Relaxed structures: R-3 Mo3Te4(10-11) on Pm-3m LaB6(111)

3 cells of Mo3Te4(10-11) on 5 of LaB6(111), with [10-1-2] along [1-21]; the film is strained by +3.3% and −4.9% in the plane and +0.7% along its normal. The learned potential PET-MAD placed the film on the substrate, for up to three pairs of terminations. DFT then relaxed up to 6 Å on each side of the interface, with the rest of the substrate held and the rest of the film rigid, and the same atoms of each slab alone.

The interface (150 B, 25 La, 36 Mo and 48 Te atoms), relaxed in r2SCAN+rVV10:
259
Lattice="0 10.16 0 -14.6647 -5.08 0 0 0 38.4" pbc="T T F"
B -13.856 -4.615 6.879
B -11.729 -0.931 6.881
B -5.863 -0.931 6.881
B -12.537 0.463 6.884
B -10.923 0.465 6.879
B -6.671 0.463 6.884
B -5.057 0.465 6.879
B -0.806 0.463 6.884
B -14.662 4.149 6.881
B -8.796 4.149 6.881
B -2.93 4.149 6.881
B -9.604 5.543 6.884
B -7.99 5.545 6.879
B -3.738 5.543 6.884
B -2.124 5.545 6.879
La -8.806 -1.695 7.29
La -11.739 3.385 7.29
La -5.873 3.385 7.29
La -0.007 3.384 7.29
La -2.94 8.465 7.29
B -12.593 -3.883 7.611
B -11.731 -2.394 7.606
B -13.801 1.196 7.611
B -9.66 1.197 7.611
B -7.935 1.196 7.611
B -3.794 1.197 7.611
B -2.069 1.196 7.611
B -8.798 2.686 7.606
B -2.932 2.686 7.606
B -10.868 6.276 7.611
B -6.727 6.277 7.611
B -5.002 6.276 7.611
B -0.861 6.277 7.611
B -5.865 7.766 7.606
B 0.001 7.766 7.606
B -12.601 -2.884 9.09
B -10.864 -2.885 9.091
B -8.799 0.692 9.093
B -2.933 0.692 9.093
B -13.797 2.195 9.091
B -9.668 2.196 9.09
B -7.931 2.195 9.091
B -3.802 2.196 9.09
B -2.065 2.195 9.091
B -11.732 5.772 9.093
B -5.866 5.772 9.093
B 0 5.772 9.093
B -6.735 7.276 9.09
B -4.998 7.275 9.091
B -0.869 7.276 9.09
La -11.729 -0.006 9.647
La -5.863 -0.006 9.647
La -14.662 5.074 9.647
La -8.796 5.074 9.647
La -2.93 5.074 9.647
B -13.786 -2.2 10.066
B -9.68 -2.2 10.067
B -7.92 -2.2 10.066
B -8.801 -0.676 10.068
B -2.935 -0.676 10.068
B -12.613 2.88 10.067
B -10.853 2.88 10.066
B -6.747 2.88 10.067
B -4.987 2.88 10.066
B -0.881 2.88 10.067
B -11.734 4.404 10.068
B -5.868 4.404 10.068
B -0.002 4.404 10.068
B -3.814 7.96 10.067
B -2.054 7.96 10.066
B -8.799 -2.71 11.511
B -13.784 -1.185 11.511
B -9.679 -1.185 11.511
B -7.918 -1.185 11.511
B -3.814 -1.185 11.511
B -11.732 2.37 11.511
B -5.866 2.37 11.511
B 0 2.37 11.511
B -12.612 3.895 11.511
B -10.851 3.895 11.511
B -6.746 3.895 11.511
B -4.985 3.895 11.511
B -0.881 3.895 11.511
B -2.933 7.45 11.511
B -2.052 8.975 11.511
La -11.732 -3.387 11.99
La -8.799 1.693 11.99
La -2.933 1.693 11.99
La -5.866 6.773 11.99
La 0 6.773 11.99
B -12.612 -0.499 12.475
B -10.852 -0.496 12.473
B -6.745 -0.517 12.486
B -4.989 -0.516 12.49
B -11.734 1.023 12.483
B -5.869 1.013 12.489
B -0.003 1.014 12.474
B -13.792 4.566 12.475
B -9.668 4.571 12.482
B -7.908 4.574 12.491
B -3.819 4.577 12.491
B -2.057 4.576 12.49
B -8.784 6.098 12.493
B -2.938 6.102 12.493
B -0.881 9.65 12.479
B -13.781 -4.574 13.897
B -11.728 -1.011 13.896
B -5.87 -1.03 13.933
B -12.618 0.511 13.92
B -10.852 0.51 13.921
B -6.748 0.493 13.923
B -4.991 0.498 13.929
B -0.881 0.512 13.913
B -8.791 4.056 13.918
B -2.94 4.072 13.931
B -9.665 5.577 13.925
B -7.908 5.578 13.946
B -3.82 5.59 13.936
B -2.056 5.593 13.932
B -0.002 9.148 13.922
La -11.726 3.393 14.324
La -8.818 -1.697 14.359
La 0.001 3.392 14.368
La -2.925 8.459 14.381
La -5.86 3.38 14.478
B -12.591 -3.903 14.841
B -11.71 -2.372 14.836
B -13.798 1.183 14.9
B -9.666 1.178 14.891
B -7.92 1.16 14.892
B -3.825 1.196 14.884
B -2.058 1.204 14.87
B -8.788 2.703 14.884
B -2.954 2.713 14.886
B -10.846 6.266 14.866
B -4.984 6.258 14.931
B -0.889 6.281 14.905
B -5.872 7.781 14.929
B -0.007 7.8 14.909
B -6.742 6.239 14.954
B -12.625 -2.849 16.228
B -10.864 -2.868 16.305
B -2.925 0.686 16.299
B -9.658 2.2 16.331
B -7.887 2.216 16.297
B -2.059 2.197 16.331
B -11.74 5.804 16.329
B -8.799 0.7 16.372
B -13.788 2.2 16.353
B -3.82 2.199 16.363
B -5.828 5.758 16.409
B -0.017 5.782 16.36
B -6.736 7.272 16.398
B -4.981 7.297 16.359
B -0.867 7.295 16.369
La -14.61 -5.038 16.801
La -11.725 -0.019 16.822
La -5.875 0.042 16.864
La -2.888 4.89 16.907
La -8.858 5.105 16.924
B -13.834 -2.141 17.138
B -2.895 -0.698 17.127
B -12.535 2.952 17.094
B -10.911 2.959 17.074
B -0.839 2.953 17.1
B -11.725 4.349 17.095
B -0.069 4.349 17.15
B -9.645 -2.155 17.17
B -8.005 -2.16 17.178
B -8.814 -0.744 17.194
B -3.798 8.106 17.192
B -6.691 2.9 17.294
B -5.005 2.898 17.294
B -2.002 8.092 17.286
B -5.809 4.365 17.37
Te -12.82 -2.687 19.212
Te -8.153 2.388 19.229
Te -3.199 7.35 19.238
Te -6.221 5.795 19.665
Te -1.211 0.706 19.752
Te -10.99 0.776 19.825
Mo -5.479 3.153 19.809
Mo -10.309 -1.885 19.955
Te -14.541 0.542 20.036
Te -4.794 0.497 20.015
Mo -0.578 8.228 20.032
Te -9.739 5.599 20.106
Te -2.92 3.795 20.693
Te -12.71 3.789 20.83
Te -7.793 -1.278 20.88
Mo -7.627 4.08 21.234
Mo -12.52 -1.011 21.29
Mo -2.735 9.122 21.259
Mo -6.945 1.451 21.464
Mo -11.865 -3.651 21.566
Mo -2.051 6.454 21.552
Mo -5.186 4.773 22.027
Mo -10.087 -0.29 22.138
Mo -0.323 9.837 22.119
Mo -4.544 2.197 22.251
Mo -9.433 -2.903 22.362
Mo -14.326 2.16 22.356
Te -4.376 7.464 22.748
Te -14.165 -2.666 22.768
Te -9.239 2.435 22.773
Te -2.569 0.601 23.515
Te -7.397 5.685 23.523
Mo -11.592 -2.008 23.634
Te -12.304 0.612 23.563
Mo -6.673 3.074 23.587
Mo -1.839 8.147 23.64
Te -6.055 0.456 23.843
Te -10.94 5.516 23.909
Te -1.197 5.522 23.923
Te -9.059 -1.189 24.499
Te -13.947 3.891 24.499
Te -4.171 3.891 24.499
Te -12.73 -2.253 26.212
Te -7.842 2.827 26.212
Te -2.954 7.907 26.212
Te -10.865 1.223 26.849
Te -1.089 1.223 26.849
Te -5.977 6.303 26.849
Mo -10.216 -1.41 27.081
Mo -5.328 3.67 27.081
Mo -0.44 8.75 27.081
Te -14.434 1.034 27.164
Te -4.657 1.034 27.164
Te -9.546 6.114 27.164
Te -7.67 -0.823 28.036
Te -12.558 4.257 28.036
Te -2.781 4.257 28.036
Mo -12.381 -0.504 28.344
Mo -2.604 -0.504 28.344
Mo -7.493 4.576 28.344
Mo -11.758 -3.182 28.599
Mo -6.87 1.898 28.599
Mo -1.982 6.978 28.599
Mo -9.978 0.185 29.211
Mo -0.201 0.185 29.211
Mo -5.09 5.265 29.211
Mo -9.373 -2.447 29.487
Mo -14.262 2.633 29.487
Mo -4.485 2.633 29.487
Te -14.096 -2.169 29.814
Te -9.208 2.911 29.814
Te -4.32 7.991 29.814
Mo -11.543 -1.575 30.663
Te -12.222 1.08 30.71
Te -2.446 1.08 30.71
Mo -6.655 3.505 30.663
Te -7.334 6.16 30.71
Mo -1.766 8.585 30.663
Te -6.043 0.9 31.015
Te -10.931 5.98 31.015
Te -1.154 5.98 31.015
Te -9.143 -0.741 31.651
Te -14.032 4.339 31.651
Te -4.255 4.339 31.651

The strained slab of R-3 Mo3Te4(10-11) alone (36 Mo and 48 Te atoms), relaxed in r2SCAN+rVV10:
84
Lattice="0 10.16 0 -14.6647 -5.08 0 0 0 25.6" pbc="T T F"
Te -12.715 -2.748 6.543
Te -7.827 2.332 6.543
Te -2.939 7.412 6.543
Te -10.854 0.644 7.129
Te -1.078 0.644 7.129
Te -5.966 5.724 7.129
Mo -10.283 -1.947 7.496
Te -14.468 0.512 7.499
Te -4.692 0.512 7.499
Mo -5.395 3.133 7.496
Te -9.58 5.592 7.499
Mo -0.506 8.213 7.496
Te -7.729 -1.318 8.275
Te -12.618 3.762 8.275
Te -2.841 3.762 8.275
Mo -12.431 -1.023 8.697
Mo -7.543 4.057 8.697
Mo -2.654 9.137 8.697
Mo -11.83 -3.671 8.962
Mo -6.941 1.409 8.962
Mo -2.053 6.489 8.962
Mo -10.009 -0.311 9.56
Mo -5.121 4.769 9.56
Mo -0.233 9.849 9.56
Mo -9.371 -2.967 9.809
Mo -14.259 2.113 9.809
Mo -4.483 2.113 9.809
Te -14.092 -2.677 10.155
Te -9.204 2.403 10.155
Te -4.315 7.483 10.155
Te -12.215 0.587 10.979
Te -2.438 0.587 10.979
Te -7.327 5.667 10.979
Mo -11.53 -2.041 11.074
Mo -6.642 3.04 11.074
Mo -1.753 8.12 11.074
Te -6.003 0.394 11.312
Te -10.891 5.474 11.312
Te -1.115 5.474 11.312
Te -9.001 -1.216 11.936
Te -13.889 3.864 11.936
Te -4.113 3.864 11.936
Te -12.672 -2.28 13.648
Te -7.784 2.8 13.648
Te -2.896 7.88 13.648
Te -10.807 1.196 14.285
Te -1.03 1.196 14.285
Te -5.919 6.276 14.285
Mo -10.158 -1.437 14.518
Mo -5.27 3.644 14.518
Mo -0.381 8.723 14.518
Te -14.376 1.007 14.6
Te -4.599 1.007 14.6
Te -9.487 6.087 14.6
Te -7.611 -0.85 15.472
Te -12.5 4.23 15.472
Te -2.723 4.23 15.472
Mo -12.323 -0.53 15.78
Mo -2.546 -0.53 15.78
Mo -7.434 4.55 15.78
Mo -11.7 -3.209 16.035
Mo -6.812 1.871 16.035
Mo -1.924 6.951 16.035
Mo -9.919 0.159 16.648
Mo -0.143 0.159 16.648
Mo -5.031 5.239 16.648
Mo -9.315 -2.474 16.923
Mo -14.203 2.606 16.923
Mo -4.427 2.606 16.923
Te -14.038 -2.196 17.25
Te -9.15 2.884 17.25
Te -4.261 7.964 17.25
Mo -11.485 -1.602 18.099
Te -12.164 1.053 18.146
Te -2.388 1.053 18.146
Mo -6.596 3.478 18.099
Te -7.276 6.133 18.146
Mo -1.708 8.558 18.099
Te -5.984 0.874 18.451
Te -10.873 5.954 18.451
Te -1.096 5.953 18.451
Te -9.085 -0.768 19.087
Te -13.973 4.312 19.087
Te -4.197 4.312 19.087
